Relaxed structures: P63/mmc Cr2AlC(0001) on Cm ScAl3N4(010) [wurtzite (11-20)]

8 cells of Cr2AlC(0001) on 1 of ScAl3N4(010), with [11-20] along [001]; the film is strained by +3.4% and −1.0% in the plane and −1.0% along its normal. The learned potential PET-MAD placed the film on the substrate, for up to three pairs of terminations. DFT then relaxed up to 6 Å on each side of the interface, with the rest of the substrate held and the rest of the film rigid, and the same atoms of each slab alone.

The interface (52 Al, 16 C, 32 Cr, 48 N and 12 Sc atoms), relaxed in r2SCAN+rVV10:
160
Lattice="5.592 0 0 0.0003 10.1111 0 0 0 44.8" pbc="T T F"
Sc 2.716 4.989 7.197
N 4.553 9.406 7.278
N 4.642 4.471 7.48
Al 3.014 0.13 7.647
N 2.858 1.934 7.563
N 2.779 6.927 7.558
Al 4.407 7.66 7.682
Al 4.484 2.709 7.774
N 1.727 4.414 8.891
Sc 0.026 10.06 8.873
Al 1.829 2.548 9.018
Al 5.574 5.096 8.97
N 0.002 7.06 9.025
Al 1.869 7.601 9.013
N 2.005 9.515 9.011
N 0.006 2.033 9.068
Sc 2.772 5.04 10.549
N 4.581 9.48 10.55
Al 2.841 0.035 10.617
N 2.82 2.008 10.622
N 4.776 4.523 10.614
N 2.784 7.117 10.637
Al 4.636 7.603 10.643
Al 4.686 2.615 10.659
N 0.002 2.079 12.203
Al 1.863 2.544 12.203
N 1.758 4.414 12.203
Al 0.037 5.108 12.203
N 0.039 7.068 12.203
Al 1.907 7.681 12.203
N 1.998 9.583 12.203
Sc 0.002 10.11 12.203
Al 2.833 0.052 13.804
N 2.835 2.012 13.804
Al 4.702 2.625 13.804
N 4.794 4.527 13.804
Sc 2.797 5.054 13.804
N 2.798 7.134 13.804
Al 4.659 7.6 13.804
N 4.554 9.47 13.804
N 0.002 2.079 15.405
Al 1.863 2.544 15.405
N 1.758 4.414 15.405
Al 0.037 5.108 15.405
N 0.039 7.068 15.405
Al 1.907 7.681 15.405
N 1.998 9.583 15.405
Sc 0.002 10.11 15.405
Al 2.833 0.052 17.005
N 2.835 2.012 17.005
Al 4.702 2.625 17.005
N 4.794 4.527 17.005
Sc 2.797 5.054 17.005
N 2.798 7.134 17.005
Al 4.659 7.6 17.005
N 4.554 9.47 17.005
N 0.002 2.079 18.606
Al 1.863 2.544 18.606
N 1.758 4.414 18.606
Al 0.037 5.108 18.606
N 0.039 7.068 18.606
Al 1.907 7.681 18.606
N 1.998 9.583 18.606
Sc 0.002 10.11 18.606
Al 2.824 0.057 20.208
N 2.824 2.025 20.214
Al 4.697 2.625 20.206
N 4.79 4.525 20.201
Sc 2.791 5.038 20.241
N 2.802 7.116 20.186
Al 4.654 7.603 20.191
N 4.55 9.479 20.203
Sc 5.574 0.003 21.815
N 5.58 2.08 21.808
Al 1.84 2.564 21.805
Al 0.033 5.105 21.797
N 0.042 7.061 21.77
Al 1.901 7.667 21.768
N 1.968 9.575 21.788
N 1.772 4.437 21.889
N 2.834 7.091 23.332
Al 2.777 0.053 23.405
N 2.81 2.007 23.398
Al 4.671 2.593 23.427
N 4.754 4.494 23.37
Al 4.656 7.6 23.351
N 4.482 9.455 23.369
Sc 2.779 5.037 23.563
N 0.144 7.058 24.825
Al 1.897 7.702 24.845
Al 1.75 2.502 24.905
Al 5.568 5.202 24.894
N 1.877 9.552 24.933
N 5.572 1.947 24.951
Sc 5.487 10.003 25.006
N 1.63 4.362 25.113
Cr 0.203 1.846 27.03
Cr 1.686 4.348 26.996
Cr 0.193 6.955 26.962
Cr 1.765 9.451 27.025
Cr 3.123 1.81 27.13
Cr 4.425 4.379 27.115
Cr 3.112 6.908 27.111
Cr 4.387 9.408 27.214
C 1.661 1.013 28.047
C 0.26 3.533 28.032
C 1.651 6.069 27.969
C 0.293 8.605 28.035
C 3.034 3.502 28.101
C 4.498 6.033 28.11
C 4.502 0.973 28.182
C 3.023 8.54 28.177
Cr 1.638 2.687 29.129
Cr 0.314 5.224 29.105
Cr 3.04 5.206 29.132
Cr 1.614 7.713 29.125
Cr 0.318 0.143 29.157
Cr 3.042 0.154 29.203
Cr 4.474 2.687 29.166
Cr 4.491 7.705 29.174
Al 0.277 1.802 31.228
Al 3.054 1.827 31.228
Al 1.661 4.328 31.219
Al 4.473 4.351 31.216
Al 0.278 6.841 31.232
Al 3.054 6.86 31.217
Al 1.66 9.369 31.237
Al 4.477 9.394 31.228
Cr 0.27 0.146 33.291
Cr 3.066 0.146 33.291
Cr 1.668 2.674 33.291
Cr 4.464 2.674 33.291
Cr 0.27 5.202 33.291
Cr 3.066 5.202 33.291
Cr 1.668 7.73 33.291
Cr 4.464 7.73 33.291
C 1.666 0.996 34.36
C 4.462 0.996 34.36
C 0.268 3.524 34.36
C 3.064 3.524 34.36
C 1.666 6.052 34.36
C 4.462 6.052 34.36
C 0.268 8.58 34.36
C 3.064 8.58 34.36
Cr 0.269 1.847 35.405
Cr 3.065 1.847 35.405
Cr 1.667 4.375 35.405
Cr 4.463 4.375 35.405
Cr 0.269 6.902 35.405
Cr 3.065 6.902 35.405
Cr 1.667 9.43 35.405
Cr 4.463 9.43 35.405
Al 0.269 0.158 37.562
Al 3.065 0.158 37.562
Al 1.667 2.686 37.562
Al 4.463 2.686 37.562
Al 0.269 5.214 37.562
Al 3.065 5.214 37.562
Al 1.667 7.742 37.562
Al 4.463 7.742 37.562

The strained slab of P63/mmc Cr2AlC(0001) alone (16 Al, 16 C and 32 Cr atoms), relaxed in r2SCAN+rVV10:
64
Lattice="5.592 0 0 0.0003 10.1111 0 0 0 24" pbc="T T F"
Cr 0.275 1.858 6.778
Cr 3.071 1.858 6.778
Cr 1.673 4.386 6.778
Cr 4.469 4.386 6.777
Cr 0.275 6.913 6.778
Cr 3.071 6.914 6.778
Cr 1.673 9.441 6.778
Cr 4.469 9.442 6.777
C 1.673 1.011 7.766
C 4.469 1.011 7.766
C 0.275 3.539 7.765
C 3.071 3.539 7.766
C 1.673 6.067 7.766
C 4.469 6.067 7.765
C 0.275 8.595 7.765
C 3.071 8.595 7.766
Cr 0.275 0.175 8.843
Cr 3.071 0.176 8.843
Cr 1.673 2.703 8.843
Cr 4.469 2.703 8.843
Cr 0.275 5.231 8.843
Cr 3.071 5.231 8.843
Cr 1.673 7.759 8.843
Cr 4.469 7.759 8.843
Al 0.275 1.829 10.92
Al 3.071 1.829 10.92
Al 1.673 4.356 10.92
Al 4.469 4.356 10.92
Al 0.275 6.884 10.92
Al 3.071 6.884 10.92
Al 1.673 9.412 10.92
Al 4.469 9.412 10.92
Cr 0.276 0.166 12.989
Cr 3.072 0.166 12.989
Cr 1.674 2.693 12.989
Cr 4.47 2.693 12.989
Cr 0.276 5.221 12.989
Cr 3.072 5.221 12.989
Cr 1.674 7.749 12.989
Cr 4.47 7.749 12.989
C 1.672 1.016 14.059
C 4.468 1.016 14.059
C 0.274 3.543 14.059
C 3.07 3.543 14.059
C 1.672 6.071 14.059
C 4.468 6.071 14.059
C 0.274 8.599 14.059
C 3.07 8.599 14.059
Cr 0.275 1.866 15.103
Cr 3.071 1.866 15.103
Cr 1.673 4.394 15.103
Cr 4.469 4.394 15.103
Cr 0.275 6.922 15.103
Cr 3.071 6.922 15.103
Cr 1.673 9.45 15.103
Cr 4.469 9.45 15.103
Al 0.274 0.177 17.261
Al 3.071 0.177 17.261
Al 1.673 2.705 17.261
Al 4.469 2.705 17.261
Al 0.275 5.233 17.261
Al 3.071 5.233 17.261
Al 1.673 7.761 17.261
Al 4.469 7.761 17.261

The interface (52 Al, 16 C, 32 Cr, 48 N and 12 Sc atoms), relaxed in r2SCAN+rVV10:
160
Lattice="5.592 0 0 0.0003 10.1111 0 0 0 44.8" pbc="T T F"
Sc 2.716 4.989 7.242
N 4.553 9.406 7.323
N 4.642 4.471 7.526
N 2.858 1.934 7.608
N 2.779 6.927 7.603
Al 3.014 0.13 7.692
Al 4.407 7.66 7.727
Al 4.484 2.709 7.819
N 1.727 4.414 8.936
Sc 0.026 10.06 8.918
Al 5.574 5.096 9.015
N 0.006 2.033 9.113
Al 1.829 2.548 9.063
N 0.002 7.06 9.07
Al 1.869 7.601 9.058
N 2.005 9.515 9.056
Sc 2.772 5.04 10.594
N 4.581 9.48 10.595
Al 2.841 0.035 10.662
N 2.82 2.008 10.667
Al 4.686 2.615 10.704
N 4.776 4.523 10.659
N 2.784 7.117 10.682
Al 4.636 7.603 10.688
N 0.002 2.079 12.248
Al 1.863 2.544 12.248
N 1.758 4.414 12.248
Al 0.037 5.108 12.248
N 0.039 7.068 12.248
Al 1.907 7.681 12.248
N 1.998 9.583 12.248
Sc 0.002 10.11 12.248
Al 2.833 0.052 13.849
N 2.835 2.012 13.849
Al 4.702 2.625 13.849
N 4.794 4.527 13.849
Sc 2.797 5.054 13.849
N 2.798 7.134 13.849
Al 4.659 7.6 13.849
N 4.554 9.47 13.849
N 0.002 2.079 15.45
Al 1.863 2.544 15.45
N 1.758 4.414 15.45
Al 0.037 5.108 15.45
N 0.039 7.068 15.45
Al 1.907 7.681 15.45
N 1.998 9.583 15.45
Sc 0.002 10.11 15.45
Al 2.833 0.052 17.05
N 2.835 2.012 17.05
Al 4.702 2.625 17.05
N 4.794 4.527 17.05
Sc 2.797 5.054 17.05
N 2.798 7.134 17.05
Al 4.659 7.6 17.05
N 4.554 9.47 17.05
N 0.002 2.079 18.651
Al 1.863 2.544 18.651
N 1.758 4.414 18.651
Al 0.037 5.108 18.651
N 0.039 7.068 18.651
Al 1.907 7.681 18.651
N 1.998 9.583 18.651
Sc 0.002 10.11 18.651
N 4.793 4.521 20.243
N 2.8 7.108 20.226
Al 4.651 7.594 20.239
N 4.544 9.47 20.243
Al 2.82 0.055 20.256
N 2.829 2.021 20.253
Al 4.702 2.62 20.252
Sc 2.792 5.03 20.294
Al 1.852 2.552 21.847
Al 0.039 5.101 21.836
N 0.041 7.058 21.829
Al 1.903 7.657 21.807
N 1.962 9.567 21.843
N 0 2.06 21.852
N 1.776 4.427 21.948
Sc 5.564 10.092 21.853
N 2.834 2.001 23.417
N 4.754 4.493 23.385
N 2.825 7.068 23.353
Al 4.652 7.57 23.425
N 4.465 9.429 23.414
Al 2.762 0.042 23.471
Al 4.693 2.6 23.463
Sc 2.773 5.018 23.638
Al 1.929 7.642 24.888
N 0.037 1.999 25.026
Al 1.853 2.509 24.969
Al 5.538 5.106 24.956
N 0.12 7.026 24.966
N 1.858 9.516 25.036
Sc 5.487 10.064 24.982
N 1.649 4.383 25.265
Al 0.067 2.091 27.011
Al 0.074 7.174 26.96
Al 1.767 9.624 27.03
Al 1.612 4.559 27.14
Al 2.923 1.98 27.229
Al 4.359 4.604 27.191
Al 2.931 7.044 27.202
Al 4.418 9.568 27.354
Cr 0.205 0.417 29.185
Cr 2.972 0.376 29.205
Cr 1.553 2.927 29.178
Cr 4.356 2.91 29.152
Cr 2.971 5.437 29.181
Cr 0.185 5.468 29.161
Cr 4.356 7.945 29.205
Cr 1.556 7.998 29.163
C 4.377 1.234 30.231
C 1.576 1.254 30.245
C 0.168 3.779 30.216
C 2.961 3.758 30.225
C 1.568 6.305 30.22
C 4.372 6.276 30.241
C 0.174 8.829 30.232
C 2.962 8.806 30.245
Cr 0.167 2.092 31.287
Cr 2.973 2.09 31.287
Cr 1.568 4.614 31.284
Cr 4.369 4.606 31.281
Cr 0.175 7.138 31.289
Cr 2.961 7.13 31.292
Cr 1.571 9.667 31.294
Cr 4.373 9.665 31.293
Al 0.172 0.423 33.354
Al 2.968 0.423 33.354
Al 1.57 2.95 33.354
Al 4.366 2.95 33.354
Al 0.172 5.478 33.354
Al 2.968 5.478 33.354
Al 1.571 8.006 33.354
Al 4.367 8.006 33.354
Cr 0.174 2.092 35.444
Cr 2.97 2.092 35.444
Cr 1.572 4.62 35.444
Cr 4.368 4.62 35.444
Cr 0.174 7.148 35.444
Cr 2.97 7.148 35.444
Cr 1.572 9.676 35.444
Cr 4.368 9.676 35.444
C 1.57 1.243 36.528
C 4.366 1.243 36.528
C 0.172 3.771 36.528
C 2.968 3.771 36.528
C 1.57 6.299 36.528
C 4.366 6.299 36.528
C 0.172 8.827 36.528
C 2.968 8.827 36.528
Cr 0.172 0.391 37.516
Cr 2.968 0.391 37.516
Cr 1.57 2.919 37.516
Cr 4.366 2.919 37.516
Cr 0.172 5.446 37.516
Cr 2.968 5.446 37.516
Cr 1.57 7.974 37.516
Cr 4.366 7.974 37.516

The strained slab of P63/mmc Cr2AlC(0001) alone (16 Al, 16 C and 32 Cr atoms), relaxed in r2SCAN+rVV10:
64
Lattice="5.592 0 0 0.0003 10.1111 0 0 0 24" pbc="T T F"
Al 0.188 2.044 6.848
Al 2.984 2.044 6.848
Al 1.577 4.571 6.849
Al 4.373 4.572 6.848
Al 0.188 7.099 6.849
Al 2.984 7.099 6.849
Al 1.577 9.627 6.848
Al 4.373 9.627 6.849
Cr 0.182 0.369 8.918
Cr 2.978 0.369 8.918
Cr 1.582 2.897 8.918
Cr 4.378 2.897 8.918
Cr 0.183 5.424 8.918
Cr 2.979 5.424 8.918
Cr 1.582 7.952 8.918
Cr 4.378 7.952 8.918
C 1.581 1.217 9.972
C 4.377 1.217 9.972
C 0.183 3.744 9.972
C 2.979 3.744 9.972
C 1.581 6.272 9.972
C 4.377 6.272 9.972
C 0.183 8.8 9.972
C 2.979 8.8 9.972
Cr 0.184 2.062 11.03
Cr 2.98 2.062 11.029
Cr 1.581 4.59 11.03
Cr 4.377 4.59 11.03
Cr 0.184 7.118 11.03
Cr 2.98 7.118 11.03
Cr 1.581 9.646 11.03
Cr 4.377 9.646 11.03
Al 0.183 0.4 13.096
Al 2.979 0.4 13.096
Al 1.581 2.928 13.096
Al 4.377 2.928 13.096
Al 0.183 5.455 13.096
Al 2.979 5.455 13.096
Al 1.581 7.983 13.096
Al 4.377 7.983 13.096
Cr 0.184 2.069 15.186
Cr 2.98 2.069 15.186
Cr 1.583 4.597 15.186
Cr 4.378 4.597 15.186
Cr 0.185 7.125 15.186
Cr 2.981 7.125 15.186
Cr 1.583 9.653 15.186
Cr 4.379 9.653 15.186
C 1.58 1.22 16.27
C 4.376 1.22 16.27
C 0.182 3.748 16.27
C 2.978 3.748 16.27
C 1.58 6.276 16.27
C 4.376 6.276 16.27
C 0.182 8.804 16.27
C 2.978 8.804 16.27
Cr 0.182 0.368 17.258
Cr 2.978 0.368 17.258
Cr 1.581 2.896 17.258
Cr 4.377 2.896 17.258
Cr 0.183 5.423 17.258
Cr 2.979 5.423 17.258
Cr 1.581 7.951 17.258
Cr 4.377 7.951 17.258
